Relaxed structures: Pm-3n Nb3Ge(110) on I-43m Pd16S7(110)

3 cells of Nb3Ge(110) on 2 of Pd16S7(110), with [1-11] along [001]; the film is strained by +0.7% and +0.7% in the plane and −0.5% along its normal. The learned potential PET-MAD placed the film on the substrate, for up to three pairs of terminations. DFT then relaxed up to 6 Å on each side of the interface, with the rest of the substrate held and the rest of the film rigid, and the same atoms of each slab alone.

The interface (24 Ge, 72 Nb, 64 Pd and 28 S atoms), relaxed in r2SCAN+rVV10:
188
Lattice="5.1709 7.3128 0 -10.3418 7.3128 0 0 0 40.32" pbc="T T F"
S -0.801 2.208 7.415
S -5.098 3.763 7.356
S 2.658 3.763 7.356
S -7.996 7.3 7.415
S -0.24 7.3 7.415
S -3.386 9.521 7.415
Pd -2.921 3.132 7.564
Pd -6.42 5.606 7.561
Pd 1.336 5.606 7.561
Pd -5.506 10.444 7.564
Pd -1.923 5.687 7.725
Pd -4.341 7.395 7.728
Pd 3.416 7.395 7.728
Pd -4.508 13 7.725
Pd 0.663 0.944 8.891
Pd -1.922 8.257 8.891
Pd -0.401 3.869 8.972
Pd -6.561 8.222 8.972
Pd 1.195 8.222 8.972
Pd -2.986 11.182 8.972
S -3.388 6.177 9.447
S 4.368 6.177 9.447
Pd 2.203 3.114 9.504
Pd -0.382 10.427 9.504
Pd -3.027 3.994 10.128
Pd -5.568 5.788 10.126
Pd 2.188 5.788 10.126
Pd -5.613 11.307 10.128
S -0.008 5.434 10.598
S -5.214 9.116 10.596
S 2.543 9.116 10.596
S -2.593 12.746 10.598
Pd -0.433 2.133 11.134
Pd -8.185 7.617 11.133
Pd -0.429 7.617 11.133
Pd -3.019 9.446 11.134
Pd -3.012 6.708 11.648
Pd 4.744 6.708 11.648
S 1.774 2.511 11.748
S -0.812 9.824 11.748
Pd -1.324 4.563 12.216
Pd -5.598 7.586 12.216
Pd 2.158 7.586 12.216
Pd -3.909 11.876 12.216
Pd -4.571 4.505 12.318
Pd 3.185 4.505 12.318
S -2.865 3.527 13.64
Pd -1.341 1.822 13.72
Pd -0.364 6.639 13.663
S -10.294 7.313 13.731
S -2.54 7.359 13.748
Pd 0.854 3.579 13.816
S 1.869 5.95 13.817
S -5.934 5.977 13.834
Pd -8.111 6.674 13.774
Pd -3.891 9.215 13.78
Pd -7.084 9.299 13.822
Pd 0.537 9.284 13.79
S -5.301 11.03 13.9
Pd -1.801 11.091 13.921
Pd -1.514 4.401 15.198
Pd 2.195 7.626 15.445
Pd -5.643 7.558 15.493
Pd -3.924 11.909 15.52
Pd 4.585 6.524 15.707
S -8.556 9.524 15.657
Pd -5.135 4.853 15.835
Pd -2.999 6.635 15.821
S -0.945 9.956 15.797
Pd -0.415 7.721 16.073
Pd 2.23 4.777 16.18
Pd -0.434 1.907 16.331
S 0.001 5.42 16.429
Pd -3.125 9.425 16.394
Pd -8.338 7.216 16.461
Pd -5.796 10.969 17.292
S -5.1 8.717 17.495
S 2.774 8.953 17.625
S -3.867 5.603 17.701
S 3.935 5.976 17.793
Pd -8.098 9.334 18.007
Pd -1.125 11.029 18.042
Pd 0.14 3.77 18.168
S -3.123 12.86 18.192
Pd 0.518 6.515 18.384
Pd -1.537 8.321 18.362
Pd -6.277 6.745 18.726
Pd 0.059 0.758 18.871
Pd -3.52 10.322 19.025
Pd 2.562 4.461 19.145
Pd -1.863 5.516 19.11
Pd 0.837 9.296 19.073
Nb -3.708 7.618 19.317
Nb 2.618 7.206 19.539
Nb -5.067 12.563 19.646
Nb -1.688 2.852 19.724
Nb -6.189 9.502 19.712
Nb -4.505 4.582 19.776
Nb 1.203 2.542 20.647
Nb -8.215 7.439 20.587
Nb -2.147 12.242 20.598
Nb -1.402 9.801 20.729
Nb 0.409 4.995 20.768
Nb -0.467 7.4 20.771
Nb -5.178 7.098 21.429
Nb 4.23 7.678 21.505
Nb -2.752 5.207 21.613
Nb 1.758 9.589 21.612
Nb -4.474 10.113 21.566
Nb -6.807 11.991 21.62
Ge -0.906 3.132 22.497
Ge -5.259 4.338 22.498
Ge 1.725 6.806 22.488
Ge -2.683 7.989 22.5
Ge -6.973 9.216 22.462
Ge -4.294 12.893 22.453
Nb 1.67 4.051 23.313
Nb -0.912 5.887 23.304
Nb -6.939 6.493 23.28
Nb -9.514 8.299 23.277
Nb -0.06 8.909 23.314
Nb -2.648 10.738 23.296
Nb -3.926 6.183 24.247
Nb -4.797 8.617 24.241
Nb 2.974 8.61 24.248
Nb -3.072 3.745 24.271
Nb 3.84 6.182 24.254
Nb -5.648 11.049 24.25
Nb -0.043 3.437 25.16
Nb 0.816 6.485 25.156
Nb -1.767 8.312 25.16
Nb -7.802 8.922 25.156
Nb -0.908 11.36 25.156
Nb -3.49 13.187 25.16
Ge -0.044 0.695 26.058
Ge 2.542 4.353 26.056
Ge -1.767 5.571 26.058
Ge -6.076 6.79 26.056
Ge 0.818 9.228 26.056
Ge -3.491 10.446 26.058
Nb -1.771 2.826 26.957
Nb -4.352 4.658 26.955
Nb 2.542 7.096 26.955
Nb -3.494 7.702 26.957
Nb -6.076 9.534 26.955
Nb -5.218 12.577 26.957
Nb 1.248 2.527 27.861
Nb 0.386 4.965 27.863
Nb -8.232 7.403 27.863
Nb -0.475 7.402 27.861
Nb -1.338 9.841 27.863
Nb -2.199 12.277 27.861
Nb -2.642 5.266 28.792
Nb -5.202 7.101 28.795
Nb 4.252 7.704 28.792
Nb 1.692 9.539 28.795
Nb -4.366 10.142 28.792
Nb -6.926 11.976 28.795
Ge -0.926 3.131 29.653
Ge -5.197 4.362 29.656
Ge 1.698 6.8 29.656
Ge -2.649 8.006 29.653
Ge -6.921 9.237 29.656
Ge -4.373 12.881 29.653
Nb 1.58 4.018 30.543
Nb -0.807 5.917 30.546
Nb -7.038 6.455 30.543
Nb -9.426 8.355 30.546
Nb -0.144 8.893 30.543
Nb -2.531 10.792 30.546
Nb -3.061 3.749 31.479
Nb -3.919 6.186 31.479
Nb 3.834 6.187 31.479
Nb -4.785 8.624 31.479
Nb 2.975 8.624 31.479
Nb -5.643 11.062 31.479
Nb -0.156 3.402 32.418
Nb 0.936 6.535 32.419
Nb -1.88 8.277 32.418
Nb -7.682 8.972 32.419
Nb -0.787 11.41 32.419
Nb -3.604 13.152 32.418
Ge 0.019 0.725 33.029
Ge 2.477 4.335 33.027
Ge -1.704 5.6 33.029
Ge -6.141 6.772 33.027
Ge 0.754 9.21 33.027
Ge -3.428 10.476 33.029

The strained slab of Pm-3n Nb3Ge(110) alone (24 Ge and 72 Nb atoms), relaxed in r2SCAN+rVV10:
96
Lattice="5.1709 7.3128 0 -10.3418 7.3128 0 0 0 26.88" pbc="T T F"
Nb -1.547 2.871 6.883
Nb -4.607 4.53 6.884
Nb 2.288 6.967 6.884
Nb -3.27 7.746 6.883
Nb -6.33 9.405 6.884
Nb -4.994 12.621 6.883
Nb 1.231 2.484 7.782
Nb 0.37 4.922 7.774
Nb -8.248 7.359 7.774
Nb -0.493 7.359 7.782
Nb -1.354 9.797 7.774
Nb -2.216 12.234 7.782
Nb -2.714 5.2 8.382
Nb -5.164 7.079 8.382
Nb 4.181 7.638 8.382
Nb 1.73 9.517 8.382
Nb -4.438 10.075 8.382
Nb -6.888 11.954 8.382
Ge -0.942 3.085 9.507
Ge -5.213 4.319 9.507
Ge 1.681 6.757 9.507
Ge -2.665 7.961 9.507
Ge -6.937 9.194 9.507
Ge -4.389 12.836 9.507
Nb 1.657 4.005 10.32
Nb -0.918 5.837 10.32
Nb -6.961 6.442 10.32
Nb -9.537 8.274 10.32
Nb -0.066 8.88 10.32
Nb -2.642 10.712 10.32
Nb -3.078 3.702 11.242
Nb -3.939 6.14 11.24
Nb 3.817 6.14 11.242
Nb -4.801 8.577 11.242
Nb 2.955 8.577 11.24
Nb -5.663 11.015 11.24
Nb -0.06 3.396 12.138
Nb 0.799 6.444 12.134
Nb -1.783 8.271 12.138
Nb -7.819 8.882 12.134
Nb -0.925 11.319 12.134
Nb -3.507 13.146 12.138
Ge -0.06 0.655 13.036
Ge 2.525 4.312 13.034
Ge -1.784 5.53 13.036
Ge -6.093 6.75 13.034
Ge 0.801 9.187 13.034
Ge -3.507 10.405 13.036
Nb -1.787 2.786 13.935
Nb -4.369 4.618 13.933
Nb 2.525 7.055 13.933
Nb -3.511 7.661 13.935
Nb -6.093 9.493 13.933
Nb -5.235 12.536 13.935
Nb 1.232 2.486 14.839
Nb 0.369 4.925 14.84
Nb -8.249 7.362 14.84
Nb -0.492 7.361 14.839
Nb -1.355 9.8 14.84
Nb -2.216 12.236 14.839
Nb -2.659 5.226 15.77
Nb -5.219 7.06 15.773
Nb 4.236 7.663 15.77
Nb 1.675 9.498 15.773
Nb -4.382 10.101 15.77
Nb -6.943 11.935 15.773
Ge -0.942 3.09 16.631
Ge -5.214 4.322 16.634
Ge 1.681 6.759 16.634
Ge -2.666 7.965 16.631
Ge -6.937 9.197 16.634
Ge -4.39 12.84 16.631
Nb 1.563 3.977 17.521
Nb -0.824 5.877 17.524
Nb -7.055 6.415 17.521
Nb -9.442 8.314 17.524
Nb -0.16 8.852 17.521
Nb -2.548 10.752 17.524
Nb -3.078 3.709 18.457
Nb -3.936 6.146 18.456
Nb 3.817 6.146 18.457
Nb -4.801 8.584 18.457
Nb 2.958 8.583 18.456
Nb -5.66 11.021 18.456
Nb -0.173 3.361 19.396
Nb 0.92 6.494 19.397
Nb -1.897 8.236 19.396
Nb -7.698 8.932 19.397
Nb -0.804 11.369 19.397
Nb -3.62 13.111 19.396
Ge 0.002 0.685 20.007
Ge 2.46 4.294 20.005
Ge -1.721 5.56 20.007
Ge -6.158 6.732 20.005
Ge 0.737 9.169 20.005
Ge -3.445 10.435 20.007

The interface (24 Ge, 72 Nb, 64 Pd and 28 S atoms), relaxed in r2SCAN+rVV10:
188
Lattice="5.1709 7.3128 0 -10.3418 7.3128 0 0 0 40.32" pbc="T T F"
Pd 0.542 0.77 7.306
Pd -2.044 8.082 7.306
Pd -0.457 3.764 7.365
Pd -6.637 8.133 7.364
Pd 1.119 8.133 7.364
Pd -3.043 11.077 7.365
S -3.376 6.198 7.583
S 4.38 6.198 7.583
Pd -8.204 10.328 7.987
Pd -0.448 10.328 7.987
Pd -3.035 4.003 8.255
Pd -5.559 5.784 8.258
Pd 2.197 5.784 8.258
Pd -5.621 11.316 8.255
S -2.552 1.847 8.649
S -5.137 9.16 8.649
S -7.755 5.52 8.655
S 0.001 5.52 8.655
Pd -0.41 2.081 9.465
Pd -8.245 7.624 9.463
Pd -0.488 7.624 9.463
Pd -2.995 9.394 9.465
Pd -3.087 6.606 9.872
Pd 4.67 6.606 9.872
S 1.755 2.487 10.152
S -0.83 9.8 10.152
Pd -1.269 4.587 10.344
Pd -5.594 7.652 10.338
Pd 2.162 7.652 10.338
Pd -3.854 11.899 10.344
Pd -4.621 4.433 10.479
Pd 3.136 4.433 10.479
S -2.728 3.682 11.94
S -5.972 5.975 11.934
S 1.785 5.975 11.934
S -5.314 10.995 11.94
Pd -1.329 1.842 12.005
Pd 0.748 3.666 12
Pd -8.175 6.679 12.004
Pd -0.419 6.679 12.004
S -2.616 7.279 11.983
S 5.14 7.279 11.983
Pd -7.136 9.239 11.996
Pd -3.914 9.155 12.005
Pd 0.62 9.239 11.996
Pd -1.838 10.979 12
Pd -4.571 4.505 13.454
Pd 3.185 4.505 13.454
Pd -1.324 4.563 13.556
Pd -5.598 7.586 13.556
Pd 2.158 7.586 13.556
Pd -3.909 11.876 13.556
S -0.686 9.853 13.929
S 1.649 2.731 14.054
Pd -3.011 6.664 14.132
Pd 4.728 6.724 14.124
Pd -2.852 9.446 14.545
Pd -0.514 2.168 14.65
Pd -0.422 7.671 14.64
Pd -8.248 7.888 14.579
S -7.657 5.739 14.834
S -5.06 9.182 15.023
S -0.089 5.474 15.275
S 2.545 8.87 15.5
Pd -5.55 5.752 15.556
Pd 2.113 5.809 15.644
Pd -5.617 11.277 15.639
Pd -3.013 3.774 15.803
Pd -0.443 10.21 16.188
S 4.31 6.102 16.321
Pd -8.131 10.371 16.273
S -3.398 5.958 16.35
Pd -2.968 11.503 16.364
Pd -6.307 8.183 16.619
Pd -0.581 3.838 16.954
Pd -2.893 8.144 17.043
Pd -9.104 6.665 17.092
Pd -0.762 1.202 17.251
Pd -0.63 6.581 17.282
Pd 1.727 8.18 17.878
S -3.684 10.158 17.982
Pd 1.551 5.196 18.142
Pd -5.181 5.57 18.196
S -7.203 7.368 18.546
S -0.271 10.387 18.513
S -7.066 10.715 18.471
Pd -3.016 3.643 18.719
Pd 3.849 6.291 18.835
Pd -4.855 8.34 18.976
Pd -2.535 12.231 19.02
S 0.648 2.34 19.321
S -0.758 7.242 19.432
Nb -0.52 4.571 19.611
Nb -2.211 9.341 19.659
Nb -5.071 11.264 19.66
Nb -1.718 1.51 19.756
Nb -3.274 6.299 19.759
Nb -9.269 7.171 19.756
Nb 1.498 6.688 20.583
Nb -7.199 9.145 20.567
Nb 0.665 9.125 20.576
Nb -5.371 4.292 20.737
Nb 2.282 4.251 20.71
Nb -6.246 6.668 20.775
Nb -2.337 3.993 21.53
Nb -4.054 8.867 21.564
Nb -3.331 11.859 21.607
Nb -5.798 13.723 21.584
Nb 0.096 2.089 21.702
Nb -1.626 6.933 21.685
Ge -5.858 10.956 22.442
Ge 0.175 4.858 22.484
Ge -4.125 6.08 22.52
Ge -8.449 7.303 22.5
Ge 2.741 8.505 22.507
Ge -1.523 9.726 22.482
Nb 1.931 2.74 23.331
Nb -4.105 3.311 23.325
Nb -6.711 5.152 23.332
Nb 2.768 5.771 23.32
Nb 0.218 7.605 23.33
Nb -5.854 8.241 23.309
Nb -0.252 0.593 24.292
Nb -1.117 3.038 24.291
Nb -1.975 5.465 24.276
Nb -2.843 7.908 24.285
Nb -3.705 10.336 24.258
Nb -4.565 12.778 24.279
Nb 1.038 5.163 25.179
Nb -4.998 5.773 25.175
Nb -7.58 7.6 25.179
Nb 1.897 8.211 25.175
Nb -0.686 10.038 25.179
Nb -6.721 10.648 25.175
Ge 1.038 2.421 26.076
Ge -3.272 3.641 26.075
Ge 3.623 6.079 26.075
Ge -0.686 7.296 26.076
Ge -4.995 8.516 26.075
Ge -2.41 12.172 26.076
Nb -1.548 1.509 26.974
Nb -0.69 4.552 26.976
Nb -3.271 6.384 26.974
Nb -9.308 6.99 26.976
Nb -2.413 9.427 26.976
Nb -4.995 11.259 26.974
Nb -5.428 4.254 27.881
Nb 2.329 4.253 27.88
Nb -6.289 6.69 27.88
Nb 1.467 6.691 27.881
Nb -7.151 9.129 27.881
Nb 0.606 9.128 27.88
Nb 0.163 2.117 28.811
Nb -2.398 3.952 28.814
Nb 4.497 6.389 28.814
Nb -1.561 6.992 28.811
Nb -4.121 8.827 28.814
Nb -3.285 11.867 28.811
Ge 0.155 4.856 29.672
Ge -4.116 6.088 29.674
Ge -8.463 7.294 29.672
Ge 2.778 8.526 29.674
Ge -1.568 9.732 29.672
Ge -5.84 10.963 29.674
Nb -4.234 3.306 30.561
Nb -6.621 5.205 30.565
Nb 2.661 5.744 30.561
Nb 0.274 7.643 30.565
Nb -5.957 8.181 30.561
Nb -8.345 10.081 30.565
Nb -0.256 0.6 31.498
Nb -1.115 3.037 31.497
Nb -1.98 5.475 31.498
Nb -2.838 7.912 31.497
Nb -3.704 10.35 31.498
Nb -4.562 12.787 31.497
Nb 0.925 5.128 32.437
Nb -4.877 5.823 32.438
Nb -7.694 7.565 32.437
Nb 2.018 8.261 32.438
Nb -0.799 10.003 32.437
Nb -6.601 10.698 32.438
Ge 1.1 2.451 33.047
Ge -3.336 3.623 33.046
Ge 3.558 6.061 33.046
Ge -0.623 7.326 33.047
Ge -5.06 8.498 33.046
Ge -2.347 12.201 33.047

The interface (24 Ge, 72 Nb, 64 Pd and 28 S atoms), relaxed in r2SCAN+rVV10:
188
Lattice="5.1709 7.3128 0 -10.3418 7.3128 0 0 0 40.32" pbc="T T F"
S -5.098 3.763 7.219
S 2.658 3.763 7.219
S -0.801 2.208 7.278
S -7.996 7.3 7.278
S -0.24 7.3 7.278
S -3.386 9.521 7.278
Pd -2.921 3.132 7.427
Pd -6.42 5.606 7.424
Pd 1.336 5.606 7.424
Pd -5.506 10.444 7.427
Pd -1.923 5.687 7.588
Pd -4.341 7.395 7.591
Pd 3.416 7.395 7.591
Pd -4.508 13 7.588
Pd 0.663 0.944 8.754
Pd -0.401 3.869 8.835
Pd -6.561 8.222 8.835
Pd 1.195 8.222 8.835
Pd -1.922 8.257 8.754
Pd -2.986 11.182 8.835
S -3.388 6.177 9.31
S 4.368 6.177 9.31
Pd 2.203 3.114 9.367
Pd -0.382 10.427 9.367
Pd -3.027 3.994 9.991
Pd -5.568 5.788 9.989
Pd 2.188 5.788 9.989
Pd -5.613 11.307 9.991
S -0.008 5.434 10.461
S -5.214 9.116 10.459
S 2.543 9.116 10.459
S -2.593 12.746 10.461
Pd -0.433 2.133 10.997
Pd -8.185 7.617 10.996
Pd -0.429 7.617 10.996
Pd -3.019 9.446 10.997
Pd -3.012 6.708 11.511
Pd 4.744 6.708 11.511
S 1.774 2.511 11.611
S -0.812 9.824 11.611
Pd -1.324 4.563 12.079
Pd -5.598 7.586 12.079
Pd 2.158 7.586 12.079
Pd -3.909 11.876 12.079
Pd -4.571 4.505 12.181
Pd 3.185 4.505 12.181
S -0.029 0.042 13.617
Pd -1.375 1.869 13.578
S 1.751 5.837 13.596
S -6.03 5.972 13.649
Pd -0.402 6.659 13.639
S -2.571 7.342 13.592
Pd 0.536 9.259 13.634
Pd -1.882 10.932 13.611
Pd 0.798 3.64 13.662
S -2.708 3.742 13.715
Pd -8.194 6.699 13.656
Pd -3.935 9.144 13.678
Pd -7.084 9.234 13.689
S -5.215 11.037 13.801
Pd -4.738 4.494 14.982
Pd 2.115 7.414 15.187
Pd -7.123 11.734 15.174
Pd -1.268 4.612 15.355
Pd -5.578 7.444 15.35
Pd -3.792 11.905 15.416
S -1 9.858 15.546
Pd -2.996 6.645 15.646
S -8.387 9.738 15.586
Pd -5.596 13.956 15.7
Pd -0.279 2.152 15.998
Pd -8.118 7.543 16.329
Pd -0.51 7.718 16.277
Pd -3.157 9.311 16.311
S -2.523 1.818 16.517
Pd -3.261 3.945 17.078
S -0.195 5.67 17.301
S -5.207 8.628 17.303
Pd -5.456 10.946 17.311
Pd -5.536 5.578 17.439
S -2.656 12.77 17.358
Pd 2.123 5.666 17.464
S -5.893 13.181 17.846
S -3.221 6.168 17.87
Pd -7.888 10.188 17.901
Pd -1.183 10.184 17.938
Pd 0.632 1.101 18.334
Pd 1.088 8.755 18.315
Pd -1.466 2.632 18.491
Pd -6.93 7.668 18.981
Pd -1.747 7.767 18.974
Ge 0.694 3.798 19.287
Ge -4.453 3.903 19.265
Pd 3.288 7.41 19.31
Ge -4.326 10.952 19.423
Nb -1.824 4.941 19.561
Nb -1.857 12.026 19.728
Nb 0.717 6.604 19.765
Nb -4.418 6.896 19.825
Nb -4.308 13.799 19.839
Nb -6.959 11.875 19.861
Nb -8.286 9.272 20.764
Nb -0.445 9.341 20.825
Nb -0.493 1.961 20.947
Nb -3.026 9.296 20.937
Nb 2.103 9.375 20.871
Nb -5.7 9.298 20.959
Nb -1.804 6.555 21.63
Nb 0.802 4.816 21.704
Nb -4.378 4.901 21.659
Nb -6.965 6.513 21.662
Nb 3.379 6.453 21.749
Nb -4.403 12.11 21.783
Ge -1.787 3.889 22.591
Ge 0.801 7.489 22.62
Ge -6.996 11.133 22.631
Ge -1.763 11.187 22.595
Ge -9.538 7.459 22.655
Ge -4.373 7.485 22.652
Nb -1.755 8.402 23.439
Nb 0.812 10.255 23.448
Nb 0.792 2.899 23.467
Nb -6.975 8.385 23.458
Nb 3.374 8.392 23.466
Nb -4.36 10.213 23.492
Nb -5.662 5.671 24.403
Nb -3.083 5.663 24.385
Nb -0.504 5.67 24.39
Nb 2.078 5.665 24.406
Nb -5.68 12.975 24.435
Nb -3.068 12.98 24.423
Nb -1.787 2.93 25.316
Nb -9.546 8.417 25.311
Nb -4.375 8.417 25.311
Nb 0.796 8.417 25.311
Nb -6.958 10.243 25.316
Nb -1.787 10.243 25.316
Ge -4.374 3.844 26.213
Ge 0.797 3.844 26.213
Ge -6.96 7.5 26.212
Ge -1.789 7.5 26.212
Ge 3.382 7.501 26.212
Ge -4.374 11.157 26.213
Nb -1.788 4.762 27.113
Nb -4.375 6.586 27.111
Nb 0.796 6.586 27.111
Nb -6.958 12.075 27.113
Nb -1.788 12.075 27.113
Nb -4.375 13.898 27.111
Nb -0.498 2.021 27.993
Nb -8.257 9.33 27.993
Nb -5.669 9.334 27.993
Nb -3.086 9.33 27.993
Nb -0.498 9.334 27.993
Nb 2.085 9.33 27.993
Nb -6.962 6.561 28.946
Nb -1.791 6.561 28.946
Nb 3.38 6.561 28.946
Nb -4.379 4.733 28.966
Nb 0.792 4.733 28.966
Nb -4.379 12.046 28.966
Ge -1.793 3.852 29.755
Ge -9.549 7.51 29.759
Ge -4.378 7.51 29.759
Ge 0.793 7.51 29.759
Ge -6.964 11.165 29.755
Ge -1.793 11.165 29.755
Nb -6.965 8.512 30.668
Nb -1.794 8.512 30.668
Nb 3.377 8.512 30.668
Nb 0.791 2.846 30.856
Nb -4.38 10.159 30.856
Nb 0.791 10.159 30.856
Nb -5.685 5.693 31.548
Nb -3.081 5.696 31.55
Nb -0.514 5.693 31.548
Nb 2.09 5.696 31.55
Nb -5.685 13.006 31.548
Nb -3.081 13.009 31.55
Nb -1.797 2.981 32.409
Nb -6.968 10.294 32.409
Nb -1.797 10.294 32.409
Nb -9.552 8.148 32.501
Nb -4.381 8.148 32.501
Nb 0.79 8.148 32.501
Ge -6.968 7.565 33.155
Ge -1.797 7.565 33.155
Ge 3.374 7.565 33.155

The strained slab of Pm-3n Nb3Ge(110) alone (24 Ge and 72 Nb atoms), relaxed in r2SCAN+rVV10:
96
Lattice="5.1709 7.3128 0 -10.3418 7.3128 0 0 0 28" pbc="T T F"
Ge -4.357 3.821 7.019
Ge 0.814 3.821 7.019
Ge -4.357 11.134 7.019
Nb -1.77 4.397 7.701
Nb -6.94 11.71 7.701
Nb -1.77 11.71 7.701
Nb -4.315 6.562 7.803
Nb 0.858 6.562 7.803
Nb -4.315 13.874 7.803
Nb -0.505 1.972 8.671
Nb -8.246 9.293 8.68
Nb -5.676 9.285 8.671
Nb -3.076 9.293 8.68
Nb -0.505 9.285 8.671
Nb 2.095 9.293 8.68
Nb -6.962 6.456 9.375
Nb -1.792 6.456 9.375
Nb 3.379 6.456 9.374
Nb -4.37 4.809 9.523
Nb 0.8 4.809 9.523
Nb -4.37 12.122 9.523
Ge -1.779 3.821 10.426
Ge -6.95 11.133 10.425
Ge -1.779 11.133 10.426
Ge -9.54 7.464 10.454
Ge -4.369 7.464 10.454
Ge 0.802 7.464 10.454
Nb -6.954 8.368 11.246
Nb -1.783 8.368 11.246
Nb 3.388 8.368 11.246
Nb 0.809 2.881 11.26
Nb -4.362 10.194 11.26
Nb 0.808 10.194 11.26
Nb -5.669 5.636 12.207
Nb -3.064 5.642 12.205
Nb -0.498 5.636 12.207
Nb 2.107 5.642 12.205
Nb -5.669 12.949 12.207
Nb -3.064 12.954 12.205
Nb -1.78 2.897 13.106
Nb -9.538 8.384 13.102
Nb -4.367 8.384 13.102
Nb 0.803 8.384 13.102
Nb -6.951 10.21 13.106
Nb -1.78 10.21 13.106
Ge -4.366 3.811 14.004
Ge 0.804 3.811 14.004
Ge -6.953 7.467 14.002
Ge -1.782 7.467 14.002
Ge 3.389 7.467 14.002
Ge -4.366 11.124 14.004
Nb -1.78 4.729 14.903
Nb -4.368 6.553 14.901
Nb 0.803 6.553 14.901
Nb -6.951 12.042 14.903
Nb -1.78 12.042 14.903
Nb -4.368 13.865 14.901
Nb -0.491 1.988 15.783
Nb -8.25 9.297 15.783
Nb -5.662 9.301 15.783
Nb -3.079 9.297 15.783
Nb -0.491 9.301 15.783
Nb 2.092 9.297 15.783
Nb -6.954 6.528 16.736
Nb -1.783 6.528 16.736
Nb 3.387 6.528 16.736
Nb -4.372 4.7 16.756
Nb 0.799 4.7 16.756
Nb -4.372 12.013 16.756
Ge -1.786 3.819 17.545
Ge -9.541 7.477 17.549
Ge -4.37 7.477 17.549
Ge 0.801 7.477 17.549
Ge -6.957 11.132 17.545
Ge -1.786 11.132 17.545
Nb -6.957 8.479 18.458
Nb -1.786 8.479 18.458
Nb 3.385 8.479 18.458
Nb 0.798 2.813 18.646
Nb -4.372 10.126 18.646
Nb 0.798 10.126 18.646
Nb -5.678 5.66 19.338
Nb -3.073 5.663 19.34
Nb -0.507 5.66 19.338
Nb 2.098 5.663 19.34
Nb -5.678 12.973 19.338
Nb -3.073 12.976 19.34
Nb -1.79 2.948 20.199
Nb -6.96 10.26 20.199
Nb -1.79 10.26 20.199
Nb -9.545 8.114 20.291
Nb -4.374 8.114 20.291
Nb 0.797 8.114 20.291
Ge -6.961 7.532 20.945
Ge -1.79 7.532 20.945
Ge 3.381 7.532 20.945
